Relaxed structures from a DFT study of interstitial H near the interface of amorphous HfO2 on amorphous InGa3Zn2O8

They can include metastable forms and reference structures, such as a clean host or a free molecule. Learned potentials proposed many of the starting structures, and made any amorphous part.

A periodic cell (Ga30HHf40In10O160Zn20, net moment 1 μB), relaxed in r2SCAN:
261
Lattice="11 0 0 0 11 0 0 0 25.96" pbc="T T T"
O 6.228 8.367 0.042
Ga 0.882 4.883 0.134
O 0.666 1.391 0.431
Ga 1.787 9.379 0.564
O 4.305 10.985 0.65
O 4.502 5.727 0.718
O 10.262 5.865 0.927
O 0.408 8.163 0.864
O 3.41 8.458 0.899
Zn 4.807 1.876 1.002
In 9.883 2.573 1.244
O 7.722 10.063 1.203
O 1.822 5.543 1.628
O 7.171 5.837 1.686
Zn 7.323 0.845 1.8
Zn 7.029 7.941 1.806
In 9.79 9.8 1.819
O 1.073 10.401 1.951
O 6.336 2.59 2.053
Zn 5.728 4.556 2.089
Ga 4.5 9.778 2.097
Ga 1.463 1.298 2.176
O 3.207 2.044 2.194
Ga 0.512 6.794 2.249
O 8.936 7.811 2.335
O 9.347 0.891 2.449
O 0.65 3.072 2.459
In 3.47 6.764 2.471
O 8.912 3.78 2.62
Ga 8.874 5.662 2.552
Zn 2.646 3.858 2.726
O 5.231 8.084 2.847
O 5.774 0.051 2.998
O 1.722 7.869 3.125
O 4.264 4.907 3.368
O 3.351 10.167 3.486
O 10.585 5.856 3.555
Zn 4.066 0.999 3.749
Zn 7.581 2.846 3.661
Ga 1.508 9.665 3.74
Ga 0.182 4.142 3.954
O 10.308 9.645 3.954
O 1.186 0.765 4.078
O 8.154 6.077 4.297
In 10.094 0.801 4.517
In 9.046 7.975 4.512
Ga 6.738 10.654 4.502
O 1.923 4.364 4.569
Ga 5.429 7.883 4.724
O 7.082 8.887 4.709
O 8.017 0.997 4.93
O 3.486 6.931 4.859
O 10.25 2.992 5.046
O 6.564 3.577 5.065
Ga 3.517 5.08 5.185
O 3.669 2.008 5.268
Ga 7.203 5.191 5.554
O 1.614 9.313 5.594
O 5.867 6.424 5.723
O 5.863 0.262 5.997
In 1.906 1.251 6.046
Ga 2.763 8.033 6.141
Zn 5.06 2.901 6.191
O 4.576 8.696 6.362
O 9.736 7.917 6.468
O 10.822 0.336 6.56
Zn 0.02 9.325 6.705
Ga 7.468 1.123 6.783
Ga 10.44 3.408 6.826
O 4.085 4.536 6.864
Ga 4.747 10.381 7.138
O 1.064 2.682 7.325
O 7.932 5.192 7.272
O 10.534 5.167 7.284
O 3.036 0.019 7.409
Zn 5.663 7.231 7.426
O 6.318 2.339 7.579
O 9.091 2.315 7.583
Ga 9.122 6.619 7.624
O 2.043 7.434 7.722
O 8.323 10.757 7.787
Ga 9.939 0.628 8.227
O 7.41 7.646 8.241
Zn 0.938 5.879 8.276
O 5.788 10.412 8.637
In 7.694 3.616 8.684
O 0.391 9.836 8.673
Ga 4.211 4.662 8.799
O 4.556 6.65 8.9
Ga 7.455 9.422 8.863
Ga 2.201 10.34 8.914
Zn 1.769 2.659 9.035
Zn 5.471 1.531 9.184
O 3.775 2.859 9.157
O 10.209 6.908 9.217
Ga 2.862 7.391 9.46
O 6.016 4.612 9.632
O 2.373 5.464 9.608
O 3.473 9.18 9.58
O 1.958 0.777 9.992
Ga 10.722 8.692 10.018
O 9.917 1.021 10.065
O 7.184 2.044 10.084
O 8.95 9.342 10.141
In 6.338 6.643 10.197
O 8.873 4.161 10.457
O 6.431 8.829 10.498
O 1.348 7.848 10.608
Ga 9.565 5.876 10.679
Ga 4.876 9.892 10.68
O 4.867 0.713 10.81
O 1.132 3.145 10.777
Ga 8.301 0.92 11.014
Zn 0.495 0.454 11.163
In 3.331 1.998 11.208
O 8.161 6.862 11.206
Ga 1.849 4.811 11.414
Zn 7.202 3.469 11.537
O 3.547 4.028 11.696
O 10.983 5.333 11.698
Ga 7.959 8.8 11.696
O 5.083 6.692 11.876
O 0.091 9.613 11.867
In 10.257 3.139 12
O 7.691 10.675 12.222
O 4.508 9.371 12.393
O 8.331 2.098 12.508
Ga 4.745 5.067 12.521
Ga 1.143 8.053 12.496
O 10.979 1.302 12.848
O 2.114 6.337 12.827
O 2.819 0.95 12.936
O 6.248 4.132 12.99
Zn 5.689 8.067 13.189
O 1.304 3.747 13.341
O 10.595 7.421 13.419
O 7.589 8.252 13.395
Zn 10.354 10.401 13.464
Zn 3.448 10.226 13.631
O 9.716 4.185 13.813
Hf 0.245 5.526 13.866
Hf 7.413 0.808 14.072
Hf 1.573 1.97 14.086
O 2.11 8.623 14.071
O 4.292 5.237 14.371
Zn 8.928 7.467 14.526
O 5.73 2.02 14.696
Hf 3.177 6.917 14.7
O 8.903 10.667 14.735
Hf 5.722 4.009 15.039
O 4.917 7.936 14.972
O 0.495 10.741 15.06
O 8.477 2.133 15.332
O 6.108 10.608 15.263
O 1.659 5.669 15.363
O 3.058 2.464 15.49
O 3.281 10.583 15.532
O 7.314 5.054 15.608
O 10.066 5.95 15.617
O 0.441 2.143 15.77
Hf 9.121 4.087 15.797
Hf 9.941 0.832 16.093
Hf 4.599 0.978 16.092
Hf 1.566 9.445 16.141
O 7.949 7.866 16.152
Hf 6.165 8.851 16.404
O 2.704 7.657 16.604
O 10.993 8.099 16.709
O 5.398 3.944 17.037
O 10.956 4.099 17.035
Hf 1.837 2.974 17.14
Hf 0.68 6.196 17.067
O 10.098 10.37 17.497
O 5.942 1.201 17.596
O 5.485 7.173 17.555
O 8.445 4.26 17.729
Hf 9.131 8.479 17.727
Hf 6.847 5.607 17.797
O 3.488 1.847 17.877
O 9.525 1.824 17.872
O 4.935 9.702 17.909
O 7.486 9.686 17.885
O 2.135 10.073 17.902
O 2.179 4.806 18.006
Hf 3.692 8.061 18.422
O 1.044 1.782 18.577
O 8.239 6.831 18.681
Hf 5.264 2.825 18.786
Hf 10.069 3.636 18.883
O 10.76 5.747 18.903
O 1.661 7.497 18.985
Hf 10.062 0.408 19.239
Hf 6.394 10.919 19.18
Hf 2.664 0.482 19.3
O 6.103 4.726 19.434
O 10.137 8.417 19.531
O 3.837 6.415 19.644
O 6.907 2.076 19.778
Hf 1.783 5.6 19.906
O 4.615 0.921 19.984
O 3.261 9.402 20.093
O 8.347 10.791 20.099
O 0.761 10.778 20.181
O 0.733 3.883 20.334
O 8.887 4.528 20.281
O 9.846 2.073 20.442
O 4.153 3.43 20.407
Hf 9.464 6.506 20.438
Hf 0.975 8.758 20.486
O 6.119 9.724 20.881
O 2.352 1.56 21.144
Hf 7.604 3.272 21.22
Hf 4.729 5.306 21.16
O 0.403 6.784 21.265
O 8.041 7.67 21.311
Hf 0.547 2.26 21.51
O 2.656 5.589 21.736
Hf 8.065 9.616 21.765
Hf 4.376 9.043 21.865
O 10.242 9.434 21.901
Hf 4.182 1.995 21.974
O 6.627 4.896 21.972
O 5.258 7.163 21.985
O 2.272 8.447 22.145
O 6.213 2.154 22.478
O 9.119 5.735 22.53
O 4.288 10.964 22.544
O 8.694 2.778 22.871
O 4.232 3.954 22.884
Hf 7.197 6.665 22.938
O 0.489 3.443 23.113
Hf 1.62 6.764 23.054
O 0.39 0.924 23.244
O 7.022 8.721 23.387
O 8.634 10.719 23.466
Hf 10.651 10.116 23.686
Hf 9.676 4.311 23.808
O 3.159 1.701 24.004
O 0.358 8.212 23.987
O 4.243 8.923 24.029
Hf 7.051 2.242 24.309
O 5.758 5.971 24.445
O 3.068 6.343 24.403
O 0.27 5.797 24.475
Hf 3.908 10.858 24.572
O 6.178 0.348 24.745
Hf 1.274 2.159 24.672
Hf 4.137 4.475 24.768
O 8.363 6.826 24.767
O 7.971 4.019 24.914
O 1.924 10.334 24.966
Hf 7.434 9.809 25.079
O 5.418 2.989 25.367
O 2.324 3.821 25.439
Hf 4.571 7.437 25.366
Hf 10.165 7.362 25.381
O 9.573 9.457 25.443
H 9.097 0.819 25.453
O 10.67 3.522 25.522
O 8.494 1.506 25.763
Zn 7.207 5.541 25.78

A periodic cell (Ga30HHf40In10O160Zn20, charge -1), relaxed in r2SCAN:
261
Lattice="11 0 0 0 11 0 0 0 25.96" pbc="T T T"
Ga 0.875 4.839 0.173
O 0.806 1.411 0.432
Ga 1.845 9.388 0.557
O 4.539 5.709 0.701
O 4.361 10.989 0.689
O 10.325 5.903 0.931
O 0.446 8.199 0.852
O 3.495 8.444 0.864
H 10.446 10.906 0.93
Zn 4.831 1.914 0.997
In 9.811 2.384 1.149
O 7.597 9.946 1.261
O 1.845 5.529 1.642
Zn 7.256 0.858 1.663
O 7.186 5.842 1.703
Zn 7.01 7.934 1.765
In 9.649 9.759 1.87
O 1.633 10.441 2.032
O 6.288 2.684 2.108
Zn 5.731 4.559 2.123
Ga 4.531 9.806 2.141
Ga 1.57 1.306 2.164
Ga 0.576 6.843 2.246
O 3.288 2.076 2.254
O 0.661 3.001 2.429
In 3.52 6.743 2.396
O 8.927 7.785 2.357
Ga 8.929 5.736 2.514
O 9.137 3.888 2.587
O 8.961 1.243 2.738
Zn 2.609 3.861 2.744
O 5.24 8.061 2.842
O 5.854 0.109 3.001
O 1.834 7.899 3.094
O 4.236 4.917 3.387
Zn 7.77 2.827 3.527
O 10.649 5.937 3.563
Zn 4.207 1.058 3.766
Ga 0.047 4.122 3.815
Ga 1.776 9.692 3.76
O 3.626 10.109 3.756
O 10.115 9.709 3.98
O 1.198 0.725 4.122
O 8.231 6.059 4.314
In 8.995 7.988 4.54
Ga 6.766 10.639 4.509
In 10.086 0.804 4.551
O 1.831 4.312 4.569
Ga 5.37 7.866 4.723
O 7.019 8.862 4.754
O 3.471 6.892 4.907
O 10.236 2.987 5.042
O 6.721 3.509 5.002
O 8.078 0.791 5.163
Ga 3.422 5.033 5.168
O 3.708 2.086 5.254
Ga 7.237 5.161 5.509
O 1.571 9.237 5.573
O 5.904 6.402 5.687
O 5.788 0.238 5.978
In 1.939 1.343 6.012
Zn 5.166 2.945 6.103
Ga 2.732 7.986 6.162
O 4.545 8.635 6.416
O 9.695 7.947 6.503
O 10.854 0.365 6.62
Zn 10.989 9.359 6.684
Ga 10.462 3.432 6.799
O 4.113 4.527 6.834
Ga 7.369 0.996 6.854
Ga 4.701 10.34 7.121
O 1.114 2.758 7.298
O 7.918 5.188 7.263
O 10.522 5.184 7.287
O 2.999 0.013 7.368
Zn 5.666 7.167 7.395
O 6.324 2.329 7.572
Ga 9.114 6.608 7.62
O 9.165 2.363 7.651
O 2.014 7.414 7.745
O 8.314 10.762 7.905
Ga 9.929 0.676 8.24
Zn 0.913 5.868 8.307
O 7.385 7.622 8.263
O 5.773 10.411 8.608
In 7.713 3.598 8.665
O 0.387 9.793 8.678
Ga 4.215 4.643 8.761
O 4.543 6.627 8.888
Ga 7.437 9.393 8.893
Ga 2.177 10.328 8.878
Zn 1.76 2.653 9.024
Zn 5.447 1.546 9.179
O 3.768 2.854 9.155
O 10.188 6.889 9.233
Ga 2.855 7.376 9.46
O 6.019 4.596 9.592
O 2.361 5.447 9.608
O 3.458 9.175 9.554
O 1.942 0.768 9.958
Ga 10.719 8.67 10.023
O 9.917 0.998 10.087
O 7.178 2.023 10.071
In 6.322 6.625 10.18
O 8.945 9.295 10.168
O 8.862 4.147 10.456
O 6.413 8.826 10.497
O 1.346 7.825 10.612
Ga 9.544 5.862 10.695
Ga 4.853 9.889 10.665
O 4.839 0.709 10.793
O 1.131 3.124 10.768
Ga 8.293 0.906 11.017
Zn 0.506 0.428 11.161
In 3.299 1.988 11.209
O 8.127 6.83 11.213
Ga 1.84 4.794 11.411
Zn 7.192 3.451 11.519
O 3.533 4.011 11.699
O 10.976 5.31 11.686
Ga 7.945 8.778 11.708
O 5.058 6.683 11.85
O 0.096 9.597 11.87
In 10.247 3.122 11.999
O 7.675 10.658 12.217
O 4.49 9.362 12.375
O 8.312 2.086 12.502
Ga 4.726 5.063 12.517
Ga 1.133 8.031 12.498
O 10.949 1.281 12.826
O 2.105 6.311 12.824
O 2.771 0.913 12.911
O 6.233 4.126 12.954
Zn 5.668 8.054 13.178
O 1.277 3.708 13.334
O 10.574 7.392 13.391
O 7.572 8.226 13.399
Zn 10.352 10.392 13.466
Zn 3.439 10.208 13.631
O 9.698 4.18 13.793
Hf 0.24 5.504 13.863
Hf 7.394 0.793 14.075
Hf 1.533 1.925 14.095
O 2.095 8.608 14.061
O 4.296 5.234 14.367
Zn 8.908 7.421 14.534
O 5.703 2.01 14.676
Hf 3.167 6.91 14.706
O 8.904 10.659 14.73
Hf 5.742 4.004 15.02
O 4.901 7.937 14.956
O 0.519 10.788 15.047
O 8.442 2.12 15.329
O 6.102 10.602 15.251
O 1.651 5.655 15.361
O 3.004 2.419 15.486
O 3.286 10.563 15.523
O 7.329 5.052 15.565
O 10.062 5.938 15.601
O 0.362 2.192 15.745
Hf 9.132 4.064 15.795
Hf 9.92 0.834 16.1
Hf 4.582 0.98 16.097
O 7.936 7.86 16.152
Hf 1.55 9.452 16.151
Hf 6.154 8.85 16.409
O 2.687 7.663 16.593
O 10.978 8.098 16.686
O 5.394 3.916 16.994
O 10.948 4.111 17.045
Hf 1.811 2.975 17.141
Hf 0.677 6.199 17.074
O 5.464 7.171 17.528
O 10.114 10.371 17.492
O 5.932 1.193 17.586
O 8.427 4.254 17.693
Hf 9.123 8.483 17.73
Hf 6.846 5.62 17.774
O 9.497 1.818 17.874
O 3.478 1.861 17.879
O 4.931 9.697 17.903
O 7.482 9.693 17.871
O 2.125 10.098 17.885
O 2.177 4.807 17.999
Hf 3.677 8.065 18.424
O 1.019 1.767 18.545
O 8.23 6.832 18.658
Hf 5.267 2.833 18.78
Hf 10.044 3.629 18.889
O 10.744 5.747 18.89
O 1.643 7.494 18.96
Hf 10.061 0.405 19.247
Hf 6.393 10.93 19.191
Hf 2.656 0.493 19.32
O 6.044 4.768 19.374
O 10.131 8.42 19.522
O 3.822 6.444 19.655
O 6.909 2.082 19.764
Hf 1.771 5.598 19.91
O 4.615 0.917 19.972
O 3.241 9.413 20.068
O 8.344 10.786 20.089
O 8.828 4.508 20.223
O 0.757 10.768 20.179
O 0.707 3.882 20.311
O 4.169 3.423 20.401
Hf 9.456 6.476 20.43
O 9.833 2.069 20.458
Hf 0.967 8.746 20.49
O 6.113 9.723 20.889
O 2.338 1.601 21.13
Hf 4.741 5.301 21.152
O 0.41 6.776 21.248
Hf 7.631 3.21 21.274
O 8.034 7.649 21.279
Hf 0.529 2.283 21.551
O 2.654 5.553 21.721
Hf 8.054 9.601 21.773
O 6.646 4.87 21.932
Hf 4.357 9.025 21.86
O 10.232 9.42 21.91
Hf 4.211 1.994 21.983
O 5.275 7.149 21.993
O 2.298 8.402 22.109
O 9.152 5.68 22.416
O 6.234 2.116 22.465
O 4.213 10.947 22.507
O 8.723 2.798 22.927
O 4.256 3.954 22.866
Hf 7.24 6.626 22.919
O 0.477 3.47 23.127
Hf 1.643 6.733 23.06
O 0.384 0.915 23.25
O 7.143 8.658 23.424
O 8.591 10.783 23.405
Hf 10.59 10.116 23.698
Hf 9.634 4.391 23.89
O 3.185 1.717 23.99
O 0.414 8.216 23.97
O 4.283 8.922 24.001
Hf 7.15 2.145 24.381
O 5.803 5.915 24.427
O 3.12 6.332 24.366
O 0.327 5.767 24.475
Hf 3.944 10.864 24.561
O 6.07 0.296 24.651
Hf 1.298 2.167 24.656
O 8.53 6.457 24.677
Hf 4.175 4.439 24.764
O 7.995 3.907 25.023
O 1.968 10.328 24.962
Hf 7.447 9.877 25.102
O 9.423 9.222 25.237
Hf 4.625 7.428 25.319
O 5.435 2.953 25.355
O 2.341 3.83 25.441
Hf 10.217 7.346 25.351
O 10.661 3.487 25.544
Zn 7.195 5.463 25.805
O 8.255 1.292 25.882
O 6.328 8.273 25.895

A periodic cell (Ga30HHf40In10O160Zn20, net moment 1 μB), relaxed in r2SCAN:
261
Lattice="11 0 0 0 11 0 0 0 25.96" pbc="T T T"
O 6.073 8.503 0.035
O 8.141 1.368 0.064
Ga 0.849 4.826 0.163
O 0.661 1.302 0.39
Ga 1.769 9.404 0.502
O 4.281 10.962 0.648
O 4.423 5.762 0.761
O 10.128 5.816 0.837
O 0.357 8.222 0.797
Zn 4.797 1.859 0.939
O 3.334 8.424 0.89
In 9.789 2.384 1.122
O 7.854 9.697 1.277
O 1.641 5.684 1.568
Zn 7.45 0.557 1.714
O 7.199 5.964 1.655
Zn 7.044 7.943 1.739
H 6.93 3.035 1.835
In 9.923 9.709 1.83
Ga 4.498 9.654 1.983
O 1.151 10.387 1.978
Ga 1.465 1.306 2.127
O 5.996 2.931 2.103
Zn 5.618 4.868 2.12
O 3.247 1.915 2.229
Ga 0.279 6.849 2.238
O 0.534 2.942 2.412
O 8.636 3.642 2.396
O 9.311 7.678 2.442
O 9.373 0.752 2.481
Ga 8.873 5.536 2.511
In 3.264 6.701 2.453
O 5.201 8 2.797
O 5.917 0.062 2.893
O 1.565 7.837 3.168
Zn 3.158 3.337 3.477
O 4.236 4.98 3.515
O 10.556 5.637 3.5
O 3.465 10.013 3.503
Zn 4.172 0.79 3.736
Ga 1.56 9.627 3.752
Ga 0.347 4.054 3.866
O 10.375 9.618 4.029
O 1.271 0.767 4.092
Zn 8.171 2.888 4.097
O 8.134 6.037 4.258
Ga 6.826 10.653 4.449
In 10.187 0.697 4.518
In 9.066 7.926 4.524
O 7.09 8.866 4.642
O 1.963 4.284 4.732
Ga 5.386 7.907 4.663
O 3.402 7.028 4.879
O 8.113 0.956 4.977
O 10.161 3.012 4.953
O 3.729 2.058 5.089
O 6.696 3.543 5.091
Ga 3.523 5.242 5.306
Ga 7.165 5.225 5.546
O 1.67 9.417 5.637
O 5.792 6.425 5.68
O 5.873 0.271 5.907
In 1.973 1.244 6.039
Zn 5.124 2.915 6.125
Ga 2.777 8.118 6.204
O 4.612 8.713 6.368
O 9.762 7.9 6.468
O 10.864 0.354 6.581
Zn 0.022 9.334 6.691
Ga 7.476 1.095 6.797
Ga 10.447 3.41 6.763
O 4.128 4.511 6.88
Ga 4.809 10.397 7.117
O 1.089 2.706 7.255
O 7.902 5.221 7.265
O 10.523 5.152 7.288
O 3.114 0.08 7.412
Zn 5.684 7.245 7.406
O 6.311 2.314 7.56
O 9.102 2.326 7.552
Ga 9.125 6.615 7.629
O 2.049 7.428 7.732
O 8.358 10.74 7.768
Ga 9.953 0.644 8.22
O 7.422 7.658 8.217
Zn 0.929 5.873 8.285
O 5.846 10.443 8.603
In 7.696 3.615 8.659
O 0.423 9.818 8.661
Ga 4.215 4.654 8.819
O 4.567 6.649 8.881
Ga 7.479 9.421 8.861
Ga 2.227 10.351 8.89
Zn 1.75 2.67 8.999
O 3.762 2.854 9.149
Zn 5.457 1.542 9.18
O 10.222 6.901 9.216
Ga 2.874 7.389 9.467
O 3.498 9.185 9.548
O 6.018 4.601 9.631
O 2.382 5.461 9.603
O 1.94 0.785 9.956
Ga 10.742 8.691 10.014
O 9.913 1.016 10.052
O 7.186 2.038 10.056
O 8.962 9.329 10.134
In 6.33 6.639 10.192
O 8.868 4.158 10.436
O 6.431 8.83 10.479
O 1.369 7.845 10.611
O 1.123 3.144 10.746
Ga 9.561 5.869 10.674
Ga 4.878 9.888 10.688
O 4.846 0.708 10.791
Ga 8.296 0.921 11.006
Zn 0.496 0.441 11.147
In 3.303 1.992 11.198
O 8.155 6.858 11.184
Ga 1.842 4.798 11.413
Zn 7.191 3.469 11.512
O 3.543 4.019 11.684
O 10.976 5.323 11.691
Ga 7.96 8.795 11.689
O 5.065 6.687 11.86
O 0.091 9.6 11.859
In 10.247 3.135 11.994
O 7.688 10.667 12.205
O 4.51 9.365 12.392
O 8.311 2.098 12.492
Ga 4.734 5.061 12.518
Ga 1.136 8.035 12.498
O 10.951 1.288 12.817
O 2.107 6.316 12.826
O 2.778 0.921 12.908
O 6.245 4.133 12.967
Zn 5.686 8.051 13.185
O 1.285 3.716 13.319
O 10.586 7.4 13.411
O 7.588 8.235 13.383
Zn 10.347 10.399 13.453
Zn 3.438 10.214 13.626
O 9.705 4.174 13.81
Hf 0.239 5.505 13.866
Hf 7.395 0.799 14.066
Hf 1.539 1.935 14.084
O 2.1 8.609 14.064
O 4.293 5.224 14.368
Zn 8.915 7.435 14.527
O 5.704 2.012 14.681
Hf 3.167 6.9 14.701
O 8.899 10.662 14.721
Hf 5.741 4.002 15.024
O 4.906 7.923 14.958
O 0.512 10.78 15.041
O 6.101 10.6 15.244
O 8.443 2.122 15.327
O 1.65 5.645 15.362
O 3.008 2.419 15.485
O 3.279 10.562 15.522
O 7.33 5.044 15.59
O 10.063 5.931 15.614
O 0.371 2.189 15.74
Hf 9.131 4.062 15.807
Hf 9.921 0.831 16.087
Hf 4.585 0.969 16.091
Hf 1.548 9.441 16.131
O 7.93 7.838 16.15
Hf 6.152 8.846 16.394
O 2.683 7.65 16.591
O 10.976 8.092 16.688
O 5.395 3.94 17.011
Hf 1.811 2.966 17.137
O 10.946 4.099 17.061
Hf 0.673 6.191 17.071
O 5.463 7.18 17.542
O 10.103 10.363 17.48
O 5.947 1.206 17.578
O 8.427 4.26 17.729
Hf 9.119 8.47 17.719
Hf 6.836 5.62 17.779
O 9.506 1.82 17.865
O 3.487 1.852 17.872
O 4.922 9.715 17.881
O 7.481 9.683 17.858
O 2.132 10.055 17.885
O 2.176 4.801 18
Hf 3.67 8.07 18.412
O 1.036 1.741 18.543
O 8.221 6.83 18.683
Hf 5.269 2.83 18.772
Hf 10.036 3.633 18.898
O 10.732 5.745 18.901
O 1.636 7.489 18.967
Hf 10.059 0.4 19.227
Hf 6.387 10.917 19.164
Hf 2.674 0.466 19.291
O 6.062 4.759 19.402
O 10.115 8.408 19.521
O 3.821 6.441 19.651
O 6.907 2.093 19.777
Hf 1.765 5.595 19.898
O 4.628 0.91 19.962
O 3.252 9.407 20.068
O 8.334 10.791 20.076
O 0.758 10.768 20.172
O 0.729 3.864 20.3
O 8.868 4.516 20.314
O 9.851 2.058 20.437
O 4.173 3.412 20.406
Hf 9.441 6.493 20.444
Hf 0.949 8.747 20.48
O 6.105 9.692 20.839
O 2.373 1.547 21.115
Hf 4.725 5.296 21.141
Hf 7.59 3.23 21.275
O 0.379 6.758 21.256
O 8.028 7.652 21.325
Hf 0.568 2.236 21.488
O 2.643 5.556 21.715
Hf 8.041 9.616 21.745
Hf 4.358 9.009 21.843
O 10.214 9.426 21.88
Hf 4.213 1.977 21.97
O 6.619 4.88 21.972
O 5.254 7.136 22.002
O 2.271 8.398 22.093
O 6.222 2.115 22.501
O 4.282 10.93 22.503
O 9.095 5.726 22.593
O 8.713 2.724 22.898
O 4.225 3.94 22.873
Hf 7.175 6.664 22.95
Hf 1.611 6.73 23.041
O 0.525 3.422 23.087
O 0.393 0.914 23.205
O 6.991 8.739 23.373
O 8.594 10.743 23.415
Hf 10.622 10.122 23.667
Hf 9.715 4.257 23.797
O 0.361 8.197 23.932
O 3.193 1.68 23.984
O 4.17 8.879 23.989
Hf 7.115 2.154 24.39
O 3.065 6.292 24.374
O 0.267 5.758 24.462
O 5.755 5.947 24.5
Hf 3.956 10.826 24.531
O 6.117 0.262 24.708
Hf 1.297 2.105 24.653
Hf 4.125 4.427 24.753
O 8.282 6.942 24.793
O 8.025 3.975 24.944
O 1.923 10.355 24.92
Hf 7.473 9.793 25.054
O 5.436 2.953 25.331
Hf 10.154 7.34 25.316
O 2.316 3.78 25.442
Hf 4.53 7.414 25.353
O 9.574 9.434 25.351
O 10.677 3.441 25.502
Zn 7.273 5.512 25.761
